Relaxed structures from a DFT study of Au on Si's site in Si (Fd-3m)

They can include metastable forms, forms that only their symmetry keeps from distorting, and reference structures, such as a clean host or a free molecule. Many lattices were held, and may come from another functional. Learned potentials proposed many of the starting structures, and made any amorphous part.

A supercell with the defect (1 Au and 215 Si atoms, charge +1, net moment 2 μB), relaxed in HSE06:
216
Lattice="16.3327 0 0 0 0 16.3327 0 -16.3327 0" pbc="T T T"
Si 0.675 -15.637 0.661
Si 6.126 -15.649 0.679
Si 11.566 -15.646 0.677
Si 3.402 -12.931 0.682
Si 8.844 -12.925 0.68
Si 14.29 -12.928 0.679
Si 0.679 -10.207 0.684
Si 6.121 -10.202 0.684
Si 11.568 -10.207 0.68
Si 3.405 -7.469 0.693
Si 8.844 -7.485 0.682
Si 14.29 -7.486 0.681
Si 0.671 -4.757 0.661
Si 6.132 -4.764 0.673
Si 11.566 -4.765 0.679
Si 3.401 -2.032 0.66
Si 8.852 -2.038 0.677
Si 14.264 -2.032 0.652
Si 4.764 -14.293 2.041
Si 10.209 -14.285 2.039
Si 15.654 -14.29 2.039
Si 2.042 -11.568 2.042
Si 7.481 -11.566 2.043
Si 12.931 -11.566 2.04
Si 10.204 -8.847 2.042
Si 15.651 -8.845 2.042
Si 7.484 -6.117 2.046
Si 12.925 -6.129 2.039
Si 4.779 -3.364 2.028
Si 10.208 -3.401 2.039
Si 15.608 -3.416 2.001
Si 2.046 -0.666 2.016
Si 7.498 -0.671 2.034
Si 12.923 -0.681 2.037
Si 4.755 -8.839 2.051
Si 2.01 -6.095 2.061
Si 0.63 -2.023 3.292
Si 3.401 -15.656 3.403
Si 14.294 -15.658 3.39
Si 8.853 -15.646 3.401
Si 0.682 -12.931 3.401
Si 6.123 -12.93 3.403
Si 11.571 -12.929 3.399
Si 3.4 -10.209 3.406
Si 8.841 -10.205 3.402
Si 14.292 -10.208 3.404
Si 0.675 -7.487 3.414
Si 6.118 -7.474 3.401
Si 11.567 -7.49 3.404
Si 3.457 -4.755 3.364
Si 8.854 -4.763 3.403
Si 14.279 -4.765 3.402
Si 6.149 -2.032 3.402
Si 11.566 -2.041 3.401
Si 2.045 -14.291 4.76
Si 7.495 -14.283 4.759
Si 12.934 -14.295 4.764
Si 4.764 -11.569 4.764
Si 10.207 -11.568 4.765
Si 15.654 -11.571 4.763
Si 12.923 -8.856 4.763
Si 2.04 -8.849 4.766
Si 7.48 -8.84 4.773
Si 4.755 -6.103 4.798
Si 10.209 -6.128 4.765
Si 15.628 -6.137 4.762
Au 2.002 -3.369 4.794
Si 7.498 -3.4 4.765
Si 12.922 -3.405 4.761
Si 4.789 -0.668 4.755
Si 10.21 -0.677 4.762
Si 15.659 -0.699 4.765
Si 0.691 -15.664 6.112
Si 11.572 -15.653 6.124
Si 6.143 -15.639 6.129
Si 3.403 -12.93 6.124
Si 8.85 -12.927 6.126
Si 14.297 -12.936 6.122
Si 0.68 -10.21 6.126
Si 6.122 -10.208 6.126
Si 11.569 -10.215 6.127
Si 3.393 -7.489 6.131
Si 8.853 -7.49 6.128
Si 14.275 -7.5 6.132
Si 6.15 -4.761 6.136
Si 11.567 -4.766 6.127
Si 14.287 -2.051 6.12
Si 8.855 -2.039 6.127
Si 0.621 -4.829 6.185
Si 3.517 -2.035 6.165
Si 4.765 -14.292 7.482
Si 10.211 -14.289 7.484
Si 15.658 -14.302 7.48
Si 2.043 -11.571 7.485
Si 7.486 -11.569 7.486
Si 12.934 -11.575 7.484
Si 10.21 -8.853 7.488
Si 4.764 -8.847 7.489
Si 15.651 -8.849 7.486
Si 2.043 -6.139 7.51
Si 7.498 -6.133 7.494
Si 12.925 -6.128 7.488
Si 4.806 -3.421 7.527
Si 10.21 -3.404 7.488
Si 15.632 -3.399 7.504
Si 2.038 -0.709 7.468
Si 7.493 -0.679 7.486
Si 12.931 -0.682 7.484
Si 3.414 -15.665 8.837
Si 14.295 -15.657 8.842
Si 8.853 -15.649 8.848
Si 0.683 -12.937 8.841
Si 6.126 -12.93 8.847
Si 11.572 -12.931 8.846
Si 3.401 -10.209 8.847
Si 8.846 -10.21 8.849
Si 14.292 -10.213 8.847
Si 6.126 -7.487 8.849
Si 0.684 -2.052 8.849
Si 11.572 -2.044 8.846
Si 0.674 -7.501 8.863
Si 11.567 -7.491 8.851
Si 3.403 -4.767 8.859
Si 8.854 -4.766 8.852
Si 14.278 -4.775 8.86
Si 6.153 -2.033 8.872
Si 2.04 -14.298 10.2
Si 7.487 -14.29 10.206
Si 12.933 -14.293 10.205
Si 4.764 -11.568 10.207
Si 10.209 -11.57 10.208
Si 15.654 -11.575 10.205
Si 2.043 -8.856 10.215
Si 12.931 -8.851 10.208
Si 7.486 -8.848 10.21
Si 4.767 -6.13 10.214
Si 10.21 -6.128 10.212
Si 15.65 -6.128 10.213
Si 2.044 -3.405 10.215
Si 7.501 -3.409 10.222
Si 12.924 -3.403 10.214
Si 4.767 -0.682 10.212
Si 10.212 -0.681 10.207
Si 15.654 -0.682 10.206
Si 0.682 -15.653 11.566
Si 11.571 -15.651 11.566
Si 6.127 -15.647 11.57
Si 3.406 -12.931 11.565
Si 8.848 -12.929 11.569
Si 14.292 -12.931 11.566
Si 0.678 -10.214 11.57
Si 6.125 -10.208 11.57
Si 11.569 -10.209 11.57
Si 3.402 -7.49 11.571
Si 8.845 -7.487 11.572
Si 14.289 -7.491 11.571
Si 0.679 -4.766 11.571
Si 6.126 -4.765 11.572
Si 11.566 -4.767 11.573
Si 3.404 -2.041 11.572
Si 8.854 -2.038 11.574
Si 14.292 -2.044 11.565
Si 4.766 -14.286 12.929
Si 10.209 -14.29 12.929
Si 15.654 -14.289 12.926
Si 2.04 -11.568 12.93
Si 7.486 -11.567 12.931
Si 12.93 -11.57 12.929
Si 15.651 -8.853 12.929
Si 4.763 -8.847 12.934
Si 10.207 -8.847 12.931
Si 2.041 -6.127 12.93
Si 7.485 -6.124 12.934
Si 12.928 -6.128 12.929
Si 4.766 -3.402 12.93
Si 10.206 -3.404 12.931
Si 15.651 -3.404 12.928
Si 2.043 -0.678 12.928
Si 7.489 -0.677 12.928
Si 12.931 -0.68 12.925
Si 3.403 -15.647 14.286
Si 8.847 -15.649 14.29
Si 14.29 -15.649 14.285
Si 0.679 -12.926 14.287
Si 6.125 -12.926 14.293
Si 11.569 -12.929 14.29
Si 3.403 -10.203 14.298
Si 8.846 -10.206 14.292
Si 14.289 -10.209 14.291
Si 0.678 -7.488 14.287
Si 6.123 -7.485 14.294
Si 11.567 -7.486 14.293
Si 3.401 -4.762 14.286
Si 8.845 -4.764 14.293
Si 14.288 -4.765 14.286
Si 0.679 -2.039 14.284
Si 6.127 -2.039 14.287
Si 11.564 -2.038 14.282
Si 2.045 -14.282 15.642
Si 12.931 -14.29 15.65
Si 15.646 -6.131 15.644
Si 2.041 -3.4 15.642
Si 7.489 -3.393 15.649
Si 12.915 -3.408 15.636
Si 4.77 -0.672 15.642
Si 10.209 -0.677 15.648
Si 15.651 -0.678 15.644
Si 7.486 -14.287 15.651
Si 4.762 -11.566 15.657
Si 10.207 -11.567 15.652
Si 15.652 -11.568 15.651
Si 2.034 -8.837 15.661
Si 7.483 -8.844 15.656
Si 12.928 -8.847 15.652
Si 4.759 -6.116 15.655
Si 10.204 -6.124 15.653

A supercell with the defect (1 Au and 215 Si atoms, charge +1), relaxed in HSE06:
216
Lattice="16.3327 0 0 0 0 16.3327 0 -16.3327 0" pbc="T T T"
Si 0.683 -15.652 0.677
Si 6.127 -15.658 0.682
Si 11.573 -15.645 0.67
Si 3.402 -12.933 0.684
Si 8.848 -12.924 0.674
Si 14.291 -12.927 0.677
Si 0.677 -10.208 0.683
Si 6.121 -10.213 0.693
Si 11.566 -10.203 0.68
Si 3.398 -7.489 0.693
Si 8.844 -7.488 0.685
Si 14.285 -7.483 0.682
Si 0.686 -4.763 0.675
Si 6.123 -4.766 0.685
Si 11.57 -4.762 0.681
Si 3.407 -2.045 0.68
Si 8.848 -2.041 0.681
Si 14.299 -2.038 0.671
Si 4.769 -14.292 2.043
Si 10.215 -14.274 2.024
Si 15.656 -14.287 2.037
Si 2.043 -11.568 2.043
Si 12.932 -11.561 2.037
Si 10.209 -8.841 2.047
Si 15.652 -8.842 2.042
Si 7.489 -6.121 2.045
Si 12.931 -6.119 2.045
Si 4.77 -3.402 2.048
Si 10.214 -3.396 2.041
Si 15.67 -3.396 2.024
Si 2.05 -0.678 2.038
Si 7.492 -0.68 2.045
Si 12.94 -0.67 2.026
Si 7.485 -11.566 2.053
Si 4.763 -8.848 2.052
Si 2.045 -6.125 2.053
Si 3.41 -15.652 3.403
Si 8.854 -15.625 3.376
Si 14.298 -15.646 3.396
Si 0.684 -12.927 3.402
Si 6.128 -12.932 3.409
Si 11.573 -12.92 3.395
Si 3.403 -10.207 3.41
Si 8.853 -10.194 3.419
Si 14.291 -10.201 3.402
Si 0.679 -7.483 3.408
Si 6.132 -7.479 3.411
Si 11.566 -7.477 3.41
Si 3.417 -4.758 3.418
Si 8.852 -4.758 3.401
Si 14.319 -4.757 3.375
Si 0.691 -2.038 3.395
Si 6.133 -2.044 3.409
Si 11.584 -2.027 3.385
Si 12.977 -3.382 4.717
Si 10.229 -0.635 4.718
Si 2.05 -14.287 4.762
Si 7.492 -14.294 4.763
Si 12.94 -14.275 4.754
Si 4.767 -11.568 4.767
Si 10.209 -11.568 4.765
Si 15.656 -11.56 4.761
Si 2.042 -8.844 4.766
Si 7.481 -8.826 4.789
Si 12.927 -8.84 4.766
Si 4.785 -6.129 4.789
Si 10.219 -6.096 4.774
Si 15.649 -6.119 4.763
Si 2.043 -3.402 4.765
Si 7.515 -3.392 4.774
Si 4.771 -0.683 4.766
Si 15.668 -0.671 4.754
Si 6.133 -15.659 6.128
Si 0.691 -15.644 6.121
Si 11.584 -15.635 6.11
Si 3.408 -12.93 6.128
Si 8.848 -12.931 6.124
Si 14.299 -12.921 6.121
Si 0.682 -10.204 6.128
Si 6.127 -10.206 6.136
Si 11.571 -10.209 6.122
Si 3.404 -7.484 6.136
Si 14.284 -7.478 6.127
Si 0.68 -4.762 6.124
Si 11.626 -4.721 6.068
Si 3.402 -2.039 6.122
Si 8.89 -1.987 6.07
Si 14.309 -2.027 6.11
Si 8.871 -7.448 6.165
Si 6.162 -4.74 6.165
Si 10.316 -3.298 7.379
Si 4.77 -14.297 7.485
Si 10.214 -14.291 7.479
Si 15.67 -14.274 7.479
Si 2.041 -11.57 7.485
Si 7.485 -11.577 7.488
Si 12.929 -11.568 7.484
Si 4.738 -8.872 7.489
Si 10.202 -8.859 7.491
Si 15.646 -8.841 7.485
Si 2.034 -6.126 7.487
Si 12.92 -6.096 7.475
Si 4.751 -3.409 7.492
Si 15.653 -3.396 7.479
Si 2.042 -0.681 7.485
Si 7.515 -0.692 7.476
Si 12.976 -0.634 7.465
Si 7.425 -6.186 7.569
Si 3.416 -15.668 8.841
Si 8.852 -15.651 8.841
Si 14.318 -15.625 8.84
Si 0.686 -12.924 8.846
Si 6.123 -12.935 8.849
Si 11.569 -12.931 8.845
Si 14.275 -10.194 8.841
Si 0.675 -7.488 8.849
Si 11.53 -7.449 8.822
Si 14.293 -4.758 8.841
Au 8.944 -4.664 8.751
Si 6.162 -2.082 8.823
Si 0.68 -2.041 8.845
Si 11.624 -1.986 8.803
Si 3.389 -10.222 8.859
Si 8.84 -10.217 8.853
Si 6.078 -7.532 8.893
Si 3.393 -4.771 8.854
Si 2.045 -14.302 10.209
Si 7.489 -14.295 10.204
Si 12.931 -14.295 10.202
Si 4.755 -11.584 10.212
Si 10.206 -11.576 10.208
Si 15.641 -11.566 10.209
Si 2.027 -8.856 10.212
Si 7.466 -8.886 10.227
Si 12.905 -8.826 10.212
Si 4.724 -6.144 10.228
Si 15.648 -6.121 10.204
Si 2.034 -3.404 10.209
Si 12.92 -3.392 10.179
Si 4.784 -0.706 10.213
Si 10.218 -0.692 10.179
Si 15.649 -0.68 10.202
Si 10.126 -6.186 10.268
Si 7.421 -3.486 10.271
Si 11.529 -4.74 11.531
Si 8.87 -2.082 11.531
Si 0.679 -15.658 11.566
Si 6.131 -15.661 11.562
Si 11.566 -15.66 11.56
Si 3.398 -12.942 11.572
Si 8.844 -12.936 11.571
Si 14.285 -12.932 11.566
Si 0.668 -10.213 11.573
Si 6.107 -10.234 11.587
Si 11.558 -10.206 11.567
Si 3.377 -7.504 11.587
Si 8.801 -7.532 11.615
Si 14.283 -7.479 11.562
Si 0.675 -4.766 11.571
Si 6.076 -4.809 11.617
Si 3.404 -2.052 11.567
Si 14.284 -2.044 11.56
Si 4.763 -14.302 12.931
Si 10.209 -14.297 12.924
Si 15.651 -14.292 12.925
Si 2.036 -11.574 12.932
Si 7.482 -11.584 12.939
Si 12.927 -11.568 12.927
Si 4.753 -8.857 12.94
Si 15.641 -8.848 12.931
Si 2.027 -6.129 12.939
Si 12.905 -6.13 12.909
Si 10.202 -3.409 12.942
Si 15.646 -3.401 12.924
Si 2.042 -0.683 12.927
Si 7.481 -0.706 12.909
Si 12.927 -0.683 12.922
Si 10.205 -8.872 12.956
Si 7.466 -6.144 12.969
Si 4.736 -3.405 12.957
Si 3.403 -15.659 14.291
Si 8.852 -15.668 14.277
Si 14.291 -15.651 14.284
Si 0.677 -12.933 14.291
Si 6.121 -12.942 14.296
Si 11.566 -12.929 14.286
Si 3.394 -10.216 14.299
Si 8.835 -10.222 14.305
Si 14.284 -10.207 14.291
Si 0.668 -7.49 14.296
Si 6.107 -7.503 14.317
Si 11.558 -7.484 14.289
Si 3.388 -4.776 14.306
Si 8.84 -4.77 14.3
Si 14.275 -4.758 14.277
Si 6.127 -2.053 14.29
Si 0.681 -2.045 14.287
Si 11.571 -2.039 14.291
Si 7.485 -14.302 15.649
Si 12.932 -14.287 15.643
Si 15.641 -6.125 15.649
Si 15.656 -0.678 15.643
Si 2.043 -14.292 15.651
Si 4.761 -11.574 15.658
Si 10.209 -11.57 15.653
Si 15.651 -11.568 15.651
Si 7.481 -8.856 15.667
Si 2.036 -8.848 15.658
Si 12.927 -8.844 15.651
Si 4.755 -6.129 15.667
Si 10.206 -6.126 15.659
Si 2.04 -3.401 15.654
Si 7.485 -3.405 15.66
Si 12.929 -3.401 15.651
Si 4.767 -0.683 15.652
Si 10.209 -0.682 15.651
